Relaxed structures: amorphous Co81B10P9

A learned potential made each cell by melting and quenching, and DFT then relaxed it at 0 K.

A cell of the glass, with its volume free (10 B, 81 Co and 9 P atoms), relaxed in r2SCAN:
100
Lattice="10.1201 0 0 0 10.1201 0 0 0 10.1201" pbc="T T T"
Co 5.934 2.107 0.126
Co 3.336 1.707 0.187
Co 7.876 9.471 0.286
Co 0.816 2.606 0.399
Co 4.06 7.818 0.483
P 6.239 7.937 0.594
Co 5.201 9.953 0.641
Co 0.713 0.17 0.872
Co 8.477 1.625 0.887
B 4.403 5.293 0.96
Co 1.728 7.834 0.984
Co 1.051 5.172 1.217
Co 8.924 6.291 1.446
Co 9.139 3.874 1.475
Co 2.981 3.789 1.658
Co 5.456 3.807 1.698
P 9.58 8.481 1.781
Co 3.123 9.611 1.804
B 7.195 2.892 1.866
Co 5.784 6.3 2.015
Co 3.161 6.287 2.13
B 10.079 1.622 2.24
Co 2.083 1.5 2.318
Co 4.454 1.597 2.302
Co 7.433 8.205 2.337
Co 6.683 0.798 2.358
Co 0.937 6.914 2.948
Co 5.002 8.741 2.915
Co 8.86 0.077 2.986
Co 0.882 3.349 2.957
Co 1.079 9.424 3.02
Co 7.284 4.676 3.158
B 7.862 6.509 3.26
Co 8.561 2.493 3.388
Co 9.636 5.177 3.437
Co 4.567 4.785 3.598
B 4.431 6.85 3.576
Co 6.093 2.803 3.838
Co 2.127 5.059 3.868
Co 2.828 7.969 3.91
Co 3.16 2.803 4.036
Co 9.19 7.868 4.035
Co 2.929 0.295 4.313
Co 6.899 9.186 4.334
Co 5.317 0.701 4.412
B 7.446 1.033 4.39
Co 0.45 1.266 4.381
Co 6.227 6.904 4.362
B 7.873 3.829 4.953
Co 10.117 3.673 5.195
Co 8.424 5.871 5.314
Co 0.938 9.004 5.269
Co 0.749 6.421 5.384
Co 3.815 6.211 5.464
Co 8.804 9.813 5.473
Co 4.729 8.688 5.605
P 4.314 3.818 5.675
Co 6.179 4.92 5.725
Co 8.501 2.028 5.81
Co 2.105 1.931 6.039
P 2.548 7.863 6.135
B 9.506 7.958 6.092
Co 6.105 2.492 6.165
Co 2.241 4.235 6.198
Co 7.406 7.864 6.271
P 4.511 0.847 6.382
Co 6.696 0.192 6.723
Co 0.42 0.557 6.792
P 5.446 6.912 6.818
Co 2.723 9.882 6.892
Co 8.249 4.156 6.987
P 0.291 4.813 7.082
B 8.607 0.8 7.316
Co 1.954 6.251 7.541
Co 3.859 2.626 7.624
Co 4.13 5.175 7.641
Co 9.455 6.686 7.64
Co 0.019 2.733 7.753
Co 7.109 5.934 7.809
Co 0.961 8.55 7.798
Co 8.582 8.986 7.916
Co 6.014 3.843 8.122
Co 3.784 7.8 8.109
Co 7.712 2.251 8.371
Co 4.495 0.321 8.522
Co 6.163 8.415 8.488
Co 1.85 1.318 8.571
Co 2.078 3.827 8.814
P 6.7 0.443 8.981
Co 9.662 0.709 9.07
Co 9.526 4.814 9.313
P 0.856 6.476 9.44
Co 5.497 6.079 9.547
Co 2.578 9.391 9.47
B 9.13 2.891 9.589
Co 7.931 6.99 9.612
Co 4.324 3.804 9.696
Co 2.983 5.912 9.76
Co 9.901 8.309 9.765
Co 7.253 4.266 10.105

A cell of the glass, with its volume free (10 B, 81 Co and 9 P atoms), relaxed in r2SCAN:
100
Lattice="10.1112 0 0 0 10.1112 0 0 0 10.1112" pbc="T T T"
Co 4.52 0.652 0.112
P 2.306 1.733 0.318
Co 7.197 5.807 0.314
B 10.092 9.495 0.256
Co 6.581 1.97 0.438
Co 8.373 0.39 0.487
Co 2.682 7.123 0.715
Co 4.89 5.605 0.781
Co 2.221 9.646 0.777
Co 6.139 7.886 0.937
Co 9.235 2.49 1.017
Co 4.484 3.085 1.145
P 1.105 5.522 1.083
Co 0.475 8.064 1.563
Co 1.547 3.197 1.734
Co 6.939 3.806 1.731
P 4.221 9.013 1.681
Co 6.236 0.011 1.91
Co 9.295 4.631 1.862
Co 8.541 6.954 1.861
Co 0.512 0.671 1.999
Co 2.993 5.16 2.151
Co 3.392 1.219 2.303
Co 8.574 9.365 2.343
P 6.483 5.968 2.456
Co 7.973 1.548 2.689
B 3.326 3.235 2.832
Co 4.589 7.042 2.783
Co 2.531 8.332 2.957
Co 5.717 2.069 3.195
Co 4.986 4.421 3.236
Co 0.7 6.222 3.276
B 0.727 9.195 3.303
Co 9.993 2.626 3.431
B 1.977 2.203 3.456
Co 6.829 8.009 3.478
Co 8.3 5.827 3.835
Co 4.757 9.626 3.837
Co 9.319 7.998 3.885
Co 7.899 3.551 3.957
P 2.773 6.33 3.977
Co 2.028 4.186 4.138
Co 2.095 0.336 4.166
Co 7.238 0.008 4.304
Co 9.701 0.437 4.461
Co 3.771 2.449 4.643
Co 9.984 4.414 4.915
Co 5.978 6.139 4.865
B 7.321 1.924 5.093
Co 3.955 7.64 5.126
Co 1.343 8.24 5.084
Co 6.004 3.575 5.198
Co 1.243 2.177 5.344
B 7.773 7.221 5.287
Co 3.941 4.905 5.442
Co 5.472 1.051 5.662
Co 9.739 6.566 5.665
P 3.356 9.616 5.701
Co 6.321 8.528 5.919
Co 7.859 5.137 6.044
Co 8.797 8.849 5.99
Co 9.052 2.534 6.09
Co 1.83 5.985 6.075
B 1.443 3.989 6.213
Co 1.119 0.084 6.672
Co 7.557 0.582 6.689
Co 3.221 1.392 6.706
Co 4.697 3.113 6.938
P 4.813 7.206 6.996
Co 5.625 5.219 7.151
P 0.551 8.008 7.159
Co 2.79 8.1 7.336
Co 7.155 3.254 7.354
B 9.77 1.215 7.505
Co 9.928 4.706 7.469
Co 1.316 2.537 7.648
Co 2.891 4.363 7.576
Co 4.92 9.582 7.609
Co 8.738 7.114 7.745
B 7.495 8.793 7.699
Co 5.69 1.546 8.287
B 9.566 2.821 8.317
P 7.521 5.442 8.273
Co 9.279 9.549 8.311
Co 2.694 0.118 8.608
Co 1.535 6.095 8.569
Co 6.342 7.39 8.553
Co 8.087 1.593 8.713
Co 4.002 6.182 8.79
Co 3.608 2.499 8.918
Co 5.583 3.969 9.276
Co 1.179 8.313 9.259
Co 6.578 9.696 9.398
Co 0.407 1.181 9.546
Co 8.227 3.832 9.569
Co 4.21 8.417 9.565
Co 0.603 3.843 9.69
Co 9.561 6.034 9.833
Co 2.92 4.503 9.951
Co 8.383 8.123 9.997

A cell of the glass, with its volume free (10 B, 81 Co and 9 P atoms), relaxed in r2SCAN:
100
Lattice="10.11 0 0 0 10.11 0 0 0 10.11" pbc="T T T"
Co 1.619 0.621 0.106
Co 5.502 6.263 0.091
B 5.275 8.201 0.121
Co 9.686 4.259 0.437
Co 3.391 5.084 0.431
Co 5.458 3.822 0.545
Co 3.767 1.793 0.551
P 1.627 6.37 0.739
Co 9.431 6.647 0.716
Co 7.409 7.949 0.827
Co 7.734 0.5 0.963
Co 1.232 8.526 1.109
Co 5.536 9.768 1.416
Co 3.789 7.826 1.486
Co 7.229 5.314 1.575
Co 7.992 2.676 1.69
B 9.325 8.512 1.681
P 1.883 2.138 1.773
Co 9.94 0.47 1.898
P 5.454 1.849 1.873
Co 1.444 4.396 1.895
Co 3.004 10.087 2.052
Co 3.7 3.344 2.402
Co 4.846 5.451 2.367
Co 5.998 7.375 2.505
Co 10.065 2.68 2.722
Co 9.187 4.827 2.72
Co 0.884 6.616 2.808
Co 6.246 3.567 2.895
Co 8.452 7.095 2.947
B 2.247 8.364 2.919
Co 7.835 9.271 2.95
Co 6.673 1.103 3.506
P 2.781 4.99 3.516
Co 0.361 8.949 3.461
Co 4.757 9.066 3.454
Co 1.579 1.045 3.733
Co 3.414 7.011 3.73
Co 4.178 1.435 3.872
Co 7.085 5.45 4.217
Co 9.151 0.799 4.308
Co 8.183 3.083 4.269
B 5.244 6.358 4.269
Co 0.832 4.673 4.454
Co 4.8 4.258 4.565
B 6.066 2.626 4.715
P 9.363 6.193 4.681
Co 2.798 9.386 4.685
Co 6.554 7.873 4.76
P 0.469 2.566 4.898
Co 2.719 3.095 4.908
B 7.368 9.824 4.9
Co 1.389 7.385 4.987
Co 8.886 8.342 5.175
Co 5.304 10.049 5.438
Co 4.286 7.827 5.729
Co 3.001 5.497 5.751
Co 0.736 9.572 5.832
Co 7.159 1.47 6.005
B 8.637 0.054 6.148
Co 9.11 4.496 6.146
Co 2.153 1.257 6.23
Co 4.586 2.206 6.162
Co 6.611 3.937 6.154
Co 5.467 6.004 6.253
Co 7.691 6.523 6.489
Co 9.659 1.681 6.624
B 4.463 4.25 6.57
P 1.111 4.969 6.713
Co 10.074 6.928 6.862
Co 7.063 9.041 6.877
Co 3.587 9.534 7.095
Co 2.363 7.36 7.206
P 8.026 3.043 7.481
Co 2.701 3.586 7.472
Co 9.439 9.143 7.632
Co 5.537 0.644 7.715
Co 5.197 7.77 8.074
P 1.131 1.611 8.217
Co 5.366 3.221 8.212
Co 0.039 3.501 8.24
Co 3.988 5.533 8.196
Co 6.51 5.365 8.298
Co 1.649 9.465 8.348
Co 3.433 1.543 8.354
Co 8.043 0.988 8.478
Co 9.029 5.486 8.505
Co 8.005 7.567 8.619
Co 1.483 5.386 8.874
Co 0.547 7.554 9.016
B 3.754 3.513 9.334
Co 6.647 9.378 9.278
Co 3.128 7.449 9.41
Co 7.639 3.511 9.567
Co 4.026 9.676 9.587
Co 6.011 1.555 9.81
Co 1.838 3.145 9.859
B 7.667 5.95 9.897
Co 9.396 9.415 9.938
Co 9.618 1.901 10.094

A cell of the glass, with its volume free (10 B, 81 Co and 9 P atoms), relaxed in r2SCAN:
100
Lattice="10.1391 0 0 0 10.1391 0 0 0 10.1391" pbc="T T T"
B 2.048 9.15 0.13
Co 2.784 2.438 0.212
B 3.5 6.473 0.234
Co 7.229 6.63 0.216
Co 1.436 6.945 0.24
Co 4.076 0.04 0.271
Co 4.023 4.378 0.347
Co 6.368 4.362 0.422
Co 8.936 4.651 0.49
Co 0.25 2.169 0.596
Co 5.331 2.279 0.611
Co 7.8 2.238 0.705
Co 6.39 0.213 1.32
Co 0.389 9.014 1.267
P 8.754 0.214 1.371
Co 3.233 8.154 1.42
Co 2.124 0.599 1.493
Co 5.148 6.411 1.464
Co 9.292 6.953 1.62
P 0.766 5.316 1.717
Co 2.963 5.532 2.148
P 5.377 8.566 2.097
Co 3.718 2.466 2.304
Co 7.301 5.495 2.258
P 9.232 2.788 2.398
Co 7.65 8.533 2.41
Co 1.379 3.247 2.557
Co 5.302 4.274 2.716
Co 4.128 0.095 2.802
Co 0.229 0.915 2.858
Co 1.325 7.221 2.861
Co 5.877 1.911 2.962
Co 9.368 4.877 3.118
Co 7.959 0.827 3.288
Co 1.983 9.27 3.439
B 8.242 6.919 3.481
Co 3.909 7.687 3.637
Co 7.579 3.342 3.7
Co 6.168 7.074 3.661
Co 9.611 8.858 3.672
P 2.283 1.493 3.771
Co 3.409 3.897 4.129
Co 1.386 5.13 4.17
B 3.169 5.921 4.165
Co 6.015 9.575 4.259
Co 9.834 6.75 4.642
Co 4.325 1.609 4.734
Co 7.56 5.445 4.748
Co 9.367 2.052 5
Co 0.947 0.251 5.148
Co 5.666 3.573 5.067
Co 4.897 5.73 5.129
Co 6.824 1.532 5.229
Co 3.623 9.509 5.23
Co 2.24 7.35 5.337
Co 9.615 4.282 5.416
Co 7.713 7.907 5.402
Co 1.577 2.948 5.51
Co 8.583 10.085 5.466
Co 5.191 7.868 5.949
B 0.864 5.817 6.038
B 3.846 3.239 6.058
Co 2.814 5.063 6.23
Co 10.09 8.389 6.27
Co 7.618 3.61 6.477
Co 2.801 1.253 6.568
P 6.573 5.918 6.616
Co 6.385 9.778 6.682
Co 9.023 6.134 6.863
B 3.399 7.875 7.012
Co 5.315 2.02 7.066
Co 1.936 9.277 7.056
Co 0.144 0.945 7.209
Co 7.914 1.398 7.309
Co 5.055 4.46 7.441
Co 0.786 4.427 7.563
Co 1.407 6.977 7.612
Co 8.492 9.191 7.708
Co 4.264 9.818 7.718
Co 2.996 3.187 7.924
Co 6.931 7.559 7.979
B 4.957 7.94 7.979
Co 7.363 5.062 8.515
P 0.962 2.486 8.647
B 9.325 4.994 8.573
Co 2.917 5.519 8.649
P 6.743 2.893 8.742
Co 8.979 3.057 8.704
P 4.191 1.578 8.87
Co 0.455 8.882 8.91
Co 2.054 0.583 8.954
B 0.71 5.754 9.001
Co 3.222 8.05 9.032
Co 6.412 0.577 9.071
Co 5.159 6.21 9.13
Co 9.248 6.966 9.147
Co 9.165 0.693 9.325
Co 5.597 8.432 9.94
Co 1.431 4.286 10.116
Co 8.049 8.812 10.077
